Relaxed structures: GaAs/Al0.4375Ga0.5625As0.8125P0.1875 on GaAs(001)

Each layer is strained to the substrate's lattice, and an alloy is one quasirandom cell.

A superlattice of the two layers (Al12As43Ga36P5), relaxed in r2SCAN:
96
Lattice="7.9917 0 0 0 7.9917 0 0 0 33.7138" pbc="T T T"
Ga 3.997 4 0.724
Ga 7.99 4.04 0.689
Ga 0.01 7.947 0.678
Ga 3.987 7.988 0.711
As 1.989 4.006 2.119
As 6.003 4.006 2.119
As 1.99 7.98 2.119
As 6.002 7.981 2.102
Ga 1.987 1.998 3.52
Ga 6.004 1.994 3.516
Ga 1.997 5.993 3.541
Ga 5.994 5.997 3.535
As 3.996 1.996 4.927
As 7.99 1.996 4.946
As 3.997 5.995 4.948
As 7.99 5.995 4.952
Ga -0.001 0.001 6.363
Ga 3.996 0.004 6.356
Ga 3.996 3.991 6.354
Ga 7.99 3.994 6.361
As 1.999 0.001 7.773
As 5.992 0.001 7.772
As 1.999 3.994 7.772
As 5.992 3.994 7.772
Ga 1.998 1.997 9.188
Ga 5.993 1.998 9.187
Ga 1.998 5.994 9.187
Ga 5.993 5.994 9.185
As 3.997 1.996 10.6
As 7.99 1.997 10.601
As 3.997 5.995 10.601
As 7.99 5.995 10.602
Ga 4 0 12.016
Ga 7.987 0.001 12.019
Ga 0 3.994 12.014
Ga 3.996 3.995 12.01
As 2 0.003 13.423
As 5.992 0.002 13.444
As 2.001 3.993 13.425
As 5.991 3.993 13.426
Ga 2.003 1.995 14.844
Ga 1.999 5.996 14.832
Ga 5.992 5.984 14.848
Ga 5.989 2.006 14.858
As 0.007 2.006 16.262
As 3.989 2.009 16.283
As 0.008 5.983 16.253
As 3.988 5.982 16.258
Al 7.99 7.986 17.647
Al 0.045 3.999 17.683
Al 3.949 4.011 17.707
Ga 3.997 7.977 17.669
P 1.987 4.006 19.064
As 6.003 4.002 19.057
As 1.987 7.985 19.064
As 6.005 7.985 19.082
Al 1.993 2.041 20.417
Al 5.996 2.011 20.47
Ga 1.955 5.956 20.455
Ga 6.04 5.981 20.501
As 3.978 2.016 21.846
As 3.982 5.977 21.848
As 0.016 2.014 21.852
P 0.017 5.975 21.851
Al 0.044 4.039 23.246
Ga 0.01 7.944 23.196
Ga 3.988 7.99 23.233
Ga 3.949 3.999 23.285
P 1.989 4.004 24.63
As 6.002 4.001 24.628
As 1.991 7.985 24.629
As 6.003 7.987 24.63
Ga 1.994 2.043 25.993
Al 5.999 2.008 26.04
Ga 2 5.95 26
Ga 5.992 5.986 26.045
As 0.014 2.016 27.437
As 3.982 2.017 27.441
As 0.017 5.977 27.436
As 3.98 5.975 27.438
Al 0.016 7.99 28.814
Ga 3.98 7.982 28.832
Al 0.046 3.998 28.872
Al 3.948 4.005 28.888
As 6 4.002 30.24
As 6.005 7.987 30.225
P 1.989 4.006 30.251
As 1.987 7.986 30.252
Al 1.996 2.044 31.604
Al 5.994 1.998 31.634
Ga 1.952 5.953 31.643
Ga 6.043 5.996 31.664
As 0.007 2.002 33.023
As 3.988 2.005 33.022
P 0.006 5.987 33.025
As 3.992 5.988 33.021
